Relaxed structures from a DFT study of an adlayer of CH3O on Al/Sc-terminated Al3Sc(111)

They can include metastable forms and reference structures, such as a clean host or a free molecule. Learned potentials proposed many of the starting structures, and made any amorphous part.

A slab (Al48C10H30O10Sc16), relaxed in rev-vdW-DF2 with the first 32 atoms held:
114
Lattice="11.5808 0 0 -5.7904 10.0292 0 0 0 25" pbc="T T F"
Sc 0 0 6
Al 2.895 0 6
Sc 5.79 0 6
Al 8.686 0 6
Al -1.448 2.507 6
Al 1.448 2.507 6
Al 4.343 2.507 6
Al 7.238 2.507 6
Sc -2.895 5.015 6
Al 0 5.015 6
Sc 2.895 5.015 6
Al 5.79 5.015 6
Al -4.343 7.522 6
Al -1.448 7.522 6
Al 1.448 7.522 6
Al 4.343 7.522 6
Al 1.448 0.836 8.364
Al 4.343 0.836 8.364
Al 7.238 0.836 8.364
Al 10.133 0.836 8.364
Sc 0 3.343 8.364
Al 2.895 3.343 8.364
Sc 5.79 3.343 8.364
Al 8.686 3.343 8.364
Al -1.448 5.85 8.364
Al 1.448 5.85 8.364
Al 4.343 5.85 8.364
Al 7.238 5.85 8.364
Sc -2.895 8.358 8.364
Al 0 8.358 8.364
Sc 2.895 8.358 8.364
Al 5.79 8.358 8.364
Al 5.773 1.633 10.711
Sc 2.854 1.734 10.714
Al -1.474 4.175 10.742
Al 1.437 4.234 10.712
Al 7.253 4.196 10.728
Al -2.862 6.656 10.705
Al 2.912 6.655 10.742
Al -1.47 9.194 10.717
Al 1.437 9.197 10.71
Al -0.024 1.638 10.757
Sc 8.646 1.642 10.807
Al 4.379 4.162 10.808
Sc -0.004 6.728 10.751
Sc 5.849 6.674 10.774
Al -4.359 9.221 10.77
Al 4.356 9.213 10.761
Al 2.964 0.017 12.915
Al 4.264 7.476 12.912
Al 1.239 2.53 13.05
Al 6.99 2.47 13.008
Al 10.083 2.581 13.03
Al -0.002 5.03 13.031
Al 4.319 2.433 13.123
Sc 2.88 4.911 13.12
Al -4.224 7.618 13.075
Al 1.549 7.55 13.051
Sc -0.046 9.916 13.081
Al 5.844 5.047 13.249
Sc 8.683 5.004 13.181
Al -1.523 7.485 13.23
Al 2.866 9.967 13.331
Sc 5.753 10.004 13.274
O 7.258 1.017 14.312
O 1.338 6.018 14.311
O 4.411 6.082 14.278
O 1.242 1.296 14.486
O 3.418 3.338 14.546
O 9.285 3.358 14.552
O 6.505 8.347 14.578
O -0.512 8.387 14.599
O 9.895 0.191 14.729
O 7.073 5.345 14.654
H -0.495 3.608 15.56
H -3.475 9.164 15.63
C 7.035 1.172 15.723
C 1.07 6.011 15.721
C 4.266 6.476 15.656
H 3.469 7.227 15.717
C -1.58 3.597 15.754
C -4.297 8.444 15.764
C 1.159 1.594 15.875
H 6.065 1.662 15.882
C 3.874 3.154 15.875
H -0.017 6.013 15.887
C -0.906 8.575 15.948
H 1.275 2.675 16.045
H 4.895 3.546 16.004
C 7.105 4.894 16
H 5.202 6.924 16.004
H -3.857 7.465 16.012
H 3.887 2.079 16.128
H 7.29 3.811 16.054
H -1.449 9.532 16.076
C 3.981 9.79 16.075
H 7.024 0.187 16.207
H 7.837 1.785 16.156
H -1.847 4.573 16.189
H 1.504 5.106 16.179
H 1.503 6.904 16.195
H 3.075 9.176 16.216
H 0.191 1.279 16.29
H 3.995 5.613 16.276
H -1.562 7.753 16.284
H 1.962 1.075 16.423
H 4.845 9.184 16.376
H 9.782 2.809 16.499
H 6.165 5.119 16.523
H 7.914 5.408 16.546
H 3.206 3.665 16.591
H -0.018 8.593 16.605
H -4.916 8.778 16.614
H 9.697 0.628 16.755

A slab (Al48C12H36O12Sc16), relaxed in rev-vdW-DF2 with the first 32 atoms held:
124
Lattice="11.5808 0 0 -5.7904 10.0292 0 0 0 25" pbc="T T F"
Sc 0 0 6
Al 2.895 0 6
Sc 5.79 0 6
Al 8.686 0 6
Al -1.448 2.507 6
Al 1.448 2.507 6
Al 4.343 2.507 6
Al 7.238 2.507 6
Sc -2.895 5.015 6
Al 0 5.015 6
Sc 2.895 5.015 6
Al 5.79 5.015 6
Al -4.343 7.522 6
Al -1.448 7.522 6
Al 1.448 7.522 6
Al 4.343 7.522 6
Al 1.448 0.836 8.364
Al 4.343 0.836 8.364
Al 7.238 0.836 8.364
Al 10.133 0.836 8.364
Sc 0 3.343 8.364
Al 2.895 3.343 8.364
Sc 5.79 3.343 8.364
Al 8.686 3.343 8.364
Al -1.448 5.85 8.364
Al 1.448 5.85 8.364
Al 4.343 5.85 8.364
Al 7.238 5.85 8.364
Sc -2.895 8.358 8.364
Al 0 8.358 8.364
Sc 2.895 8.358 8.364
Al 5.79 8.358 8.364
Sc 2.849 1.719 10.748
Al -1.498 4.158 10.728
Al 7.247 4.181 10.716
Al 1.464 4.252 10.705
Al -2.862 6.643 10.7
Sc 0.016 6.691 10.7
Al -4.357 9.211 10.729
Al 1.429 9.174 10.724
Al 4.39 9.224 10.687
Sc 8.655 1.618 10.806
Al -0.023 1.71 10.845
Al 5.771 1.694 10.773
Al 4.348 4.214 10.789
Al 2.904 6.731 10.759
Sc 5.856 6.664 10.794
Al -1.382 9.199 10.757
Al -0.082 4.919 12.903
Al 4.317 7.586 12.856
Al -2.8 9.954 12.907
Al 7.137 2.527 12.981
Al 4.184 2.466 13.06
Al -1.438 7.451 13.054
Al -4.171 7.627 13.064
Al 2.882 9.761 13.131
Sc 0.068 0.011 13.201
Sc 5.84 0.042 13.167
Al 10.004 2.489 13.198
Al 1.327 2.618 13.153
Sc 8.607 5.007 13.199
Sc 2.785 5.146 13.181
Al 5.793 5.181 13.472
O 9.854 0.786 14.317
O 4.045 0.909 14.3
O 4.509 3.89 14.265
O 4.473 6.425 14.328
O 6.639 1.664 14.546
O 6.501 8.406 14.536
O 1.093 1.401 14.611
O 9.314 3.495 14.644
O -0.313 8.104 14.619
Al 1.585 7.983 14.721
O 7.064 5.346 14.844
O 1.793 6.16 14.884
H -0.463 3.933 15.553
C 4.463 6.999 15.649
H 4.322 8.081 15.577
C 10.031 0.516 15.729
C 4.282 0.66 15.703
C 4.357 3.832 15.694
H 5.214 0.106 15.846
C -1.541 3.973 15.759
C -1 7.742 15.845
H -2.039 8.071 15.78
C -4.473 8.451 15.806
H -3.707 9.236 15.842
C 7.174 1.617 15.863
H 8.126 2.154 15.899
H 3.411 3.336 15.934
H 1.451 4.4 15.897
H -0.995 6.651 15.941
H 5.18 10.009 15.887
C 1.228 1.723 15.982
H -1.795 5.021 15.973
H -4.002 7.489 16.045
H 3.456 0.079 16.118
H 5.201 3.294 16.134
H 4.328 4.839 16.105
C 1.523 5.476 16.106
H 5.414 6.795 16.14
H 3.409 9.929 16.087
H 7.316 0.575 16.178
H 2.22 2.146 16.19
C 7.212 5.049 16.224
H 3.643 6.593 16.243
H 10.066 1.454 16.291
H 4.357 1.593 16.257
H 0.476 2.454 16.313
H 7.486 4 16.385
O 1.761 8.531 16.386
H 1.117 0.834 16.619
H 6.485 2.089 16.587
H 0.583 5.807 16.565
H 6.367 8.671 16.598
H -1.774 3.387 16.67
H 8.008 5.674 16.664
H -0.497 8.198 16.709
H 6.294 5.253 16.796
H 2.319 5.626 16.856
C 2.052 8.333 17.729
H 3.071 7.922 17.891
H 1.339 7.638 18.221
H 2.003 9.294 18.282

A slab (Al48C12H36O12Sc16), relaxed in rev-vdW-DF2 with the first 32 atoms held:
124
Lattice="11.5808 0 0 -5.7904 10.0292 0 0 0 25" pbc="T T F"
Sc 0 0 6
Al 2.895 0 6
Sc 5.79 0 6
Al 8.686 0 6
Al -1.448 2.507 6
Al 1.448 2.507 6
Al 4.343 2.507 6
Al 7.238 2.507 6
Sc -2.895 5.015 6
Al 0 5.015 6
Sc 2.895 5.015 6
Al 5.79 5.015 6
Al -4.343 7.522 6
Al -1.448 7.522 6
Al 1.448 7.522 6
Al 4.343 7.522 6
Al 1.448 0.836 8.364
Al 4.343 0.836 8.364
Al 7.238 0.836 8.364
Al 10.133 0.836 8.364
Sc 0 3.343 8.364
Al 2.895 3.343 8.364
Sc 5.79 3.343 8.364
Al 8.686 3.343 8.364
Al -1.448 5.85 8.364
Al 1.448 5.85 8.364
Al 4.343 5.85 8.364
Al 7.238 5.85 8.364
Sc -2.895 8.358 8.364
Al 0 8.358 8.364
Sc 2.895 8.358 8.364
Al 5.79 8.358 8.364
Al 0.006 1.655 10.71
Al 5.796 1.655 10.71
Al -1.53 4.212 10.688
Al 4.26 4.212 10.688
Al -2.889 6.67 10.71
Al 2.901 6.67 10.71
Al -4.425 9.226 10.688
Al 1.365 9.226 10.688
Sc 2.882 1.681 10.771
Sc 8.672 1.681 10.771
Al 1.425 4.18 10.793
Al 7.215 4.18 10.793
Sc -0.013 6.696 10.771
Sc 5.777 6.696 10.771
Al -1.471 9.194 10.793
Al 4.32 9.194 10.793
Al -1.358 2.707 12.935
Al 4.432 2.707 12.935
Al -4.254 7.721 12.935
Al 1.536 7.721 12.936
Al 0.043 4.976 13.018
Al 5.834 4.976 13.018
Al -2.852 9.99 13.017
Al 2.938 9.989 13.017
Sc -0.032 0.103 13.165
Sc 5.758 0.103 13.165
Sc -2.927 5.118 13.166
Sc 2.863 5.118 13.166
Al 1.474 2.453 13.255
Al 7.264 2.453 13.254
Al -1.421 7.467 13.255
Al 4.37 7.467 13.255
O 3.041 3.182 14.274
O 8.831 3.182 14.274
O 0.144 8.197 14.275
O 5.935 8.197 14.275
O 4 0.35 14.526
O 9.79 0.35 14.526
O 1.104 5.364 14.527
O 6.895 5.364 14.527
O 1.081 1.243 14.705
O 6.872 1.243 14.704
O -1.814 6.258 14.705
O 3.976 6.258 14.705
C 3.418 3.155 15.66
C 9.208 3.154 15.66
C 0.522 8.169 15.661
C 6.313 8.169 15.661
H -1.394 3.634 15.76
H 4.396 3.635 15.76
H 0.684 3.775 15.804
H 6.474 3.775 15.804
C 0.727 4.871 15.8
C 6.517 4.871 15.8
H -4.29 8.649 15.76
H 1.5 8.649 15.76
H -2.211 8.79 15.801
H 3.579 8.79 15.802
C -2.168 9.885 15.799
C 3.622 9.885 15.799
C 6.468 1.45 16.049
H 3.479 2.121 16.003
H 9.269 2.121 16.003
H 0.584 7.135 16.003
H 6.374 7.135 16.003
H 2.63 0.229 16.072
H 8.42 0.229 16.072
C 0.678 1.45 16.051
H -0.304 1.933 16.106
H 5.486 1.933 16.105
H -0.266 5.245 16.073
H 5.525 5.245 16.073
C -2.217 6.465 16.051
C 3.573 6.465 16.051
H -3.2 6.948 16.107
H 2.591 6.948 16.107
H 2.691 3.694 16.271
H 8.482 3.694 16.271
H -0.203 8.708 16.272
H 5.587 8.709 16.272
H 4.327 0.18 16.58
H 10.118 0.18 16.58
H 0.612 0.491 16.584
H 6.402 0.491 16.583
H 1.4 2.069 16.604
H 7.19 2.069 16.603
H 1.432 5.195 16.582
H 7.222 5.195 16.581
H -2.283 5.506 16.585
H 3.507 5.506 16.585
H -1.496 7.084 16.604
H 4.295 7.084 16.604

A slab (Al48C12H36O12Sc16), relaxed in rev-vdW-DF2 with the first 32 atoms held:
124
Lattice="11.5808 0 0 -5.7904 10.0292 0 0 0 25" pbc="T T F"
Sc 0 0 6
Al 2.895 0 6
Sc 5.79 0 6
Al 8.686 0 6
Al -1.448 2.507 6
Al 1.448 2.507 6
Al 4.343 2.507 6
Al 7.238 2.507 6
Sc -2.895 5.015 6
Al 0 5.015 6
Sc 2.895 5.015 6
Al 5.79 5.015 6
Al -4.343 7.522 6
Al -1.448 7.522 6
Al 1.448 7.522 6
Al 4.343 7.522 6
Al 1.448 0.836 8.364
Al 4.343 0.836 8.364
Al 7.238 0.836 8.364
Al 10.133 0.836 8.364
Sc 0 3.343 8.364
Al 2.895 3.343 8.364
Sc 5.79 3.343 8.364
Al 8.686 3.343 8.364
Al -1.448 5.85 8.364
Al 1.448 5.85 8.364
Al 4.343 5.85 8.364
Al 7.238 5.85 8.364
Sc -2.895 8.358 8.364
Al 0 8.358 8.364
Sc 2.895 8.358 8.364
Al 5.79 8.358 8.364
Al 0.031 1.633 10.708
Sc 8.684 1.653 10.715
Al -1.519 4.211 10.671
Al 2.904 6.648 10.744
Al -2.893 6.685 10.723
Al -4.394 9.206 10.711
Al -1.42 9.217 10.677
Al 1.412 9.173 10.7
Sc 2.935 1.692 10.778
Al 5.793 1.691 10.762
Al 1.474 4.214 10.774
Al 4.322 4.188 10.768
Al 7.212 4.203 10.768
Sc -0.015 6.681 10.806
Sc 5.784 6.716 10.777
Al 4.333 9.223 10.751
Al -1.387 2.67 12.876
Al -2.836 9.903 12.871
Al 1.368 2.464 12.96
Al 7.366 2.47 12.998
Al 5.798 5.009 13.027
Al 4.198 7.501 13.013
Al 2.93 9.978 13.04
Al 0.053 4.94 13.127
Sc 8.624 5.076 13.115
Al -1.557 7.468 13.076
Al -4.344 7.679 13.089
Al 1.453 7.651 13.076
Sc 0.009 10.012 13.068
Sc 11.545 0.032 13.205
Sc 2.883 4.956 13.287
Al 4.299 2.451 13.449
O 8.83 3.088 14.214
O 3.953 0.582 14.327
O 6.086 2.013 14.293
O 9.825 0.429 14.537
O 1.138 1.421 14.506
O -1.697 6.207 14.536
O 4.185 6.303 14.463
O 0.338 8.357 14.533
O 6.878 5.021 14.557
O 6.292 8.427 14.605
O 1.142 5.156 14.675
O 3.644 3.456 14.85
H -2.235 8.966 15.493
C 3.635 0.024 15.61
H 0.835 3.127 15.636
C 9.15 3.296 15.596
H -1.476 3.834 15.646
C 0.659 2.049 15.691
C 6.327 2.136 15.706
H 2.718 7.053 15.707
H -0.41 1.872 15.819
C 6.465 5.428 15.849
C -2.142 6.542 15.842
C 3.684 6.535 15.767
H -3.174 6.907 15.807
C 0.703 8.769 15.849
C 3.765 10.002 15.849
H 2.672 0.415 15.944
H 6.285 6.502 15.881
H 3.723 8.909 15.887
H 0.833 9.855 15.898
H 7.283 1.665 15.957
H 6.365 3.189 15.981
C 0.732 5.469 15.993
H 0.309 6.474 16.039
C -5.027 8.724 15.971
H 9.252 2.34 16.12
H 8.37 3.888 16.076
H 5.531 4.926 16.129
H -5.034 9.803 16.145
H 8.589 0.356 16.211
C 3.467 3.254 16.241
H 1.644 8.312 16.176
H 5.526 1.65 16.267
H 3.535 5.587 16.291
H -1.51 7.319 16.293
H -4.054 8.341 16.304
H 4.409 0.243 16.354
H -0.037 4.766 16.356
H 4.378 7.141 16.365
H 3.37 2.192 16.49
H -2.107 5.666 16.507
H 10.33 0.31 16.555
H 1.187 1.661 16.581
H 2.56 3.755 16.599
H 7.224 5.183 16.611
H 5.786 8.281 16.626
H -0.075 8.49 16.578
H 1.575 5.416 16.697
H 4.319 3.651 16.822

A slab (Al48C12H36O12Sc16), relaxed in rev-vdW-DF2 with the first 32 atoms held:
124
Lattice="11.5808 0 0 -5.7904 10.0292 0 0 0 25" pbc="T T F"
Sc 0 0 6
Al 2.895 0 6
Sc 5.79 0 6
Al 8.686 0 6
Al -1.448 2.507 6
Al 1.448 2.507 6
Al 4.343 2.507 6
Al 7.238 2.507 6
Sc -2.895 5.015 6
Al 0 5.015 6
Sc 2.895 5.015 6
Al 5.79 5.015 6
Al -4.343 7.522 6
Al -1.448 7.522 6
Al 1.448 7.522 6
Al 4.343 7.522 6
Al 1.448 0.836 8.364
Al 4.343 0.836 8.364
Al 7.238 0.836 8.364
Al 10.133 0.836 8.364
Sc 0 3.343 8.364
Al 2.895 3.343 8.364
Sc 5.79 3.343 8.364
Al 8.686 3.343 8.364
Al -1.448 5.85 8.364
Al 1.448 5.85 8.364
Al 4.343 5.85 8.364
Al 7.238 5.85 8.364
Sc -2.895 8.358 8.364
Al 0 8.358 8.364
Sc 2.895 8.358 8.364
Al 5.79 8.358 8.364
Al 0.024 1.643 10.702
Al 5.799 1.674 10.73
Sc 8.699 1.671 10.717
Al -1.536 4.222 10.675
Al 4.269 4.223 10.679
Al -2.896 6.669 10.72
Al 2.898 6.662 10.714
Al -4.411 9.221 10.694
Al 1.377 9.207 10.688
Sc 2.911 1.679 10.768
Al 1.432 4.176 10.818
Al 7.202 4.199 10.786
Sc -0.018 6.681 10.801
Sc 5.772 6.722 10.787
Al -1.467 9.179 10.767
Al 4.296 9.188 10.807
Al -1.358 2.699 12.888
Al 7.343 2.472 13.039
Al 4.462 2.693 13.003
Al 5.808 5.02 13.01
Al -4.268 7.714 12.977
Al 1.55 7.705 12.965
Al -2.867 9.973 12.968
Al 2.879 10.021 13.035
Sc 5.743 0.058 13.113
Al 0.034 4.945 13.084
Sc 11.522 0.1 13.157
Al 1.521 2.456 13.171
Sc -2.942 5.097 13.188
Sc 2.872 5.109 13.213
Al -1.451 7.428 13.28
Al 4.346 7.476 13.29
O 8.789 3.063 14.22
O 5.998 2.021 14.325
O 3.086 3.12 14.274
O 0.13 8.174 14.297
O 5.942 8.229 14.347
O 3.952 0.26 14.501
O 9.767 0.332 14.554
O 1.013 1.376 14.633
O 1.108 5.107 14.625
O 6.873 5.089 14.561
O -1.845 6.21 14.752
O 3.968 6.255 14.751
C 9.051 3.125 15.627
C 0.466 8.626 15.62
C 3.266 3.09 15.693
C 6.261 8.56 15.716
H -2.381 8.695 15.716
H 0.483 9.721 15.654
C -2.289 9.789 15.743
C 6.179 1.987 15.751
H -1.573 3.638 15.773
H 3.508 8.725 15.75
H -5.303 9.642 15.849
C 3.579 9.819 15.798
C 0.521 1.881 15.868
H 0.507 2.975 15.862
H 4.214 3.577 15.945
C 0.65 5.327 15.943
C 6.418 5.308 15.878
H 1.464 8.267 15.887
H 2.514 0.174 15.98
H 7.112 1.465 15.995
H 3.286 2.057 16.045
H 9.123 2.119 16.048
H -4.328 8.173 15.961
H 8.378 0.166 16.095
H -0.499 1.535 16.054
H 8.257 3.675 16.133
H -0.279 4.777 16.136
H 5.47 4.787 16.057
C -2.23 6.385 16.102
H 0.44 6.384 16.126
C 3.54 6.402 16.091
H 6.235 6.365 16.072
H 5.34 1.468 16.222
H 6.238 3 16.154
H 2.449 3.62 16.181
H -3.219 6.855 16.187
H 2.573 6.917 16.156
H 5.527 8.134 16.403
H -0.263 8.273 16.356
H 4.193 0.02 16.564
H 10.076 0.052 16.602
H 7.145 4.957 16.628
H -2.284 5.419 16.625
H 3.422 5.422 16.572
H 1.162 1.551 16.708
H 1.389 5.001 16.693
H -1.511 7.003 16.662
H 4.265 6.961 16.701

A slab (Al48C13H39O13Sc16), relaxed in rev-vdW-DF2 with the first 32 atoms held:
129
Lattice="11.5808 0 0 -5.7904 10.0292 0 0 0 25" pbc="T T F"
Sc 0 0 6
Al 2.895 0 6
Sc 5.79 0 6
Al 8.686 0 6
Al -1.448 2.507 6
Al 1.448 2.507 6
Al 4.343 2.507 6
Al 7.238 2.507 6
Sc -2.895 5.015 6
Al 0 5.015 6
Sc 2.895 5.015 6
Al 5.79 5.015 6
Al -4.343 7.522 6
Al -1.448 7.522 6
Al 1.448 7.522 6
Al 4.343 7.522 6
Al 1.448 0.836 8.364
Al 4.343 0.836 8.364
Al 7.238 0.836 8.364
Al 10.133 0.836 8.364
Sc 0 3.343 8.364
Al 2.895 3.343 8.364
Sc 5.79 3.343 8.364
Al 8.686 3.343 8.364
Al -1.448 5.85 8.364
Al 1.448 5.85 8.364
Al 4.343 5.85 8.364
Al 7.238 5.85 8.364
Sc -2.895 8.358 8.364
Al 0 8.358 8.364
Sc 2.895 8.358 8.364
Al 5.79 8.358 8.364
Al -1.51 4.202 10.629
Al -0.024 1.648 10.728
Al 1.453 4.251 10.707
Sc 5.873 6.621 10.735
Al -2.882 6.732 10.712
Sc 0.004 6.723 10.7
Al -4.397 9.199 10.702
Al 1.401 9.175 10.708
Al 4.393 9.168 10.734
Sc 2.861 1.709 10.784
Al 7.234 4.131 10.78
Al 4.35 4.176 10.824
Al 2.926 6.741 10.778
Al -1.441 9.203 10.756
Sc 8.624 1.576 10.861
Al 5.76 1.693 10.887
Al -1.434 2.698 12.866
Al -0.052 5.022 12.89
Al -2.927 9.926 12.938
Sc -2.869 5.112 13.015
Al 4.568 7.489 12.974
Al 1.29 2.559 13.065
Sc 2.808 5.059 13.099
Al -1.53 7.498 13.076
Sc 11.494 0.057 13.217
Al 5.826 5.136 13.171
Al 2.878 9.491 13.198
Sc 0.014 9.884 13.167
Al 4.163 2.555 13.252
Al 7.43 2.222 13.363
Al -4.177 7.782 13.933
O 5.926 3.387 14.054
O 4.071 0.893 14.2
O 8.787 3.22 14.371
O 1.126 5.807 14.44
O 4.51 5.957 14.354
O 7.27 5.876 14.511
O 9.768 0.295 14.553
O 0.994 1.431 14.555
O 3.183 3.516 14.629
Al 1.394 7.682 14.578
O 6.852 1.033 14.69
O -0.393 8.177 14.81
C 5.946 3.368 15.501
H 0.522 4.12 15.458
H -0.604 5.491 15.521
C 3.866 0.747 15.621
H 9.975 2.105 15.636
C 0.458 5.206 15.57
C 9.396 3.028 15.667
C 4.684 6.495 15.688
H 5.497 7.226 15.669
O -4.215 8.463 15.652
H 3.071 0.011 15.778
H 5.209 9.154 15.768
C 4.224 9.642 15.787
H 5.292 2.58 15.863
H 6.952 3.164 15.853
H -1.538 3.878 15.899
H 5.624 4.333 15.878
C 7.781 5.711 15.856
C 7.158 0.71 16.035
C 0.845 1.552 15.958
H 3.564 1.705 16.042
C 3.039 3.942 15.989
H 8.007 4.671 16.05
H 2.906 5.027 16.04
H -2.876 6.297 15.956
H 3.749 6.973 15.987
H 3.458 8.883 15.965
H 4.79 0.424 16.096
C -0.968 8.041 16.133
H -2.043 8.214 16.054
H 0.231 2.422 16.239
H 1.28 9.658 16.189
H 8.177 0.997 16.293
O 1.871 7.561 16.28
H 0.377 0.659 16.368
H 2.161 3.482 16.446
H 4.92 5.714 16.42
H 1.81 1.654 16.46
H 8.646 2.942 16.467
H 0.906 5.536 16.514
H -0.785 7.041 16.538
H 9.996 0.324 16.633
H 3.9 3.682 16.619
H 7.05 6.055 16.594
H 6.479 1.215 16.747
H -0.52 8.758 16.834
C -4.28 8.431 17.046
H 6.305 8.109 17.424
H -3.533 7.752 17.506
H -4.09 9.435 17.474
C 1.942 7.692 17.655
H 2.927 7.35 18.039
H 1.815 8.742 17.994
H 1.165 7.089 18.172

A slab (Al48C13H39O13Sc16), relaxed in rev-vdW-DF2 with the first 32 atoms held:
129
Lattice="11.5808 0 0 -5.7904 10.0292 0 0 0 25" pbc="T T F"
Sc 0 0 6
Al 2.895 0 6
Sc 5.79 0 6
Al 8.686 0 6
Al -1.448 2.507 6
Al 1.448 2.507 6
Al 4.343 2.507 6
Al 7.238 2.507 6
Sc -2.895 5.015 6
Al 0 5.015 6
Sc 2.895 5.015 6
Al 5.79 5.015 6
Al -4.343 7.522 6
Al -1.448 7.522 6
Al 1.448 7.522 6
Al 4.343 7.522 6
Al 1.448 0.836 8.364
Al 4.343 0.836 8.364
Al 7.238 0.836 8.364
Al 10.133 0.836 8.364
Sc 0 3.343 8.364
Al 2.895 3.343 8.364
Sc 5.79 3.343 8.364
Al 8.686 3.343 8.364
Al -1.448 5.85 8.364
Al 1.448 5.85 8.364
Al 4.343 5.85 8.364
Al 7.238 5.85 8.364
Sc -2.895 8.358 8.364
Al 0 8.358 8.364
Sc 2.895 8.358 8.364
Al 5.79 8.358 8.364
Sc 2.859 1.671 10.629
Al -1.502 4.234 10.733
Al 4.282 4.21 10.729
Al -2.895 6.644 10.73
Sc -0.016 6.703 10.682
Al -4.407 9.207 10.732
Al 1.431 9.185 10.714
Al 0.012 1.698 10.763
Al 5.778 1.736 10.829
Sc 8.667 1.652 10.824
Al 1.496 4.247 10.761
Al 7.282 4.195 10.759
Sc 5.79 6.669 10.826
Al -1.372 9.227 10.75
Al 4.332 9.204 10.781
Al 2.849 6.673 10.895
Al 2.975 0.001 12.88
Al 4.203 2.583 12.937
Al -1.325 2.757 12.967
Al 0.211 5.101 13.013
Al -1.402 7.602 12.977
Al 1.515 2.659 13.098
Al 5.864 4.851 13.107
Al 4.324 7.471 13.08
Al -4.238 7.659 13.058
Al 2.95 9.872 13.148
Sc 5.935 0.041 13.213
Sc 0.019 0.078 13.183
Al 7.375 2.564 13.312
Sc -2.8 5.225 13.498
O 4.104 0.901 14.16
O 8.979 3.15 14.357
O 9.906 0.503 14.515
O 1.213 1.345 14.467
Sc 3.138 4.854 14.514
O -0.288 8.28 14.497
O 6.35 8.373 14.503
O 1.155 5.923 14.621
O 6.683 1.514 14.68
Al 1.643 7.819 14.694
O 5.239 5.05 14.846
O 3.502 7.077 14.841
O -2.849 5.771 15.428
C 3.853 1.236 15.539
H -2.095 8.408 15.481
H 3.405 2.233 15.583
H -0.629 5.716 15.664
C -4.533 8.427 15.749
C -1.034 8.366 15.739
H -3.794 9.239 15.731
C 0.872 1.737 15.797
H -0.142 2.142 15.824
C 9.312 3.159 15.758
H 6.88 4.254 15.792
C 0.426 5.455 15.799
H 4.894 9.154 15.832
C 4.147 9.937 15.81
H -1.446 3.855 15.925
H 0.534 4.367 15.857
H -4.03 7.473 15.902
H 3.169 0.51 15.989
C 6.996 1.256 16.042
C 5.803 4.374 15.954
H 4.786 1.244 16.1
H 9.61 2.161 16.056
H 1.56 2.511 16.147
H 5.338 3.389 16.091
H 5.18 6.949 16.077
H 3.172 9.504 16.058
H 8.069 1.181 16.2
C 4.098 6.987 16.181
O 2.895 4.176 16.284
H -0.738 9.249 16.307
H 6.569 0.297 16.357
H 8.451 3.471 16.353
H -0.843 7.486 16.352
O 1.547 8.167 16.401
H 0.924 0.874 16.477
H 10.203 0.639 16.592
H 6.367 8.618 16.595
H 6.613 2.055 16.699
H 0.845 5.912 16.702
H 3.743 6.076 16.669
C -2.812 5.861 16.814
H 3.781 7.835 16.782
H 5.645 4.962 16.876
H -2.72 6.905 17.177
H -1.954 5.312 17.259
H 7.855 5.449 17.287
C 2.891 3.907 17.644
C 1.514 8.155 17.779
H 3.361 2.927 17.867
H 1.858 3.88 18.05
H 3.451 4.676 18.217
H 1.967 7.237 18.211
H 0.475 8.218 18.169
H 2.07 9.018 18.206
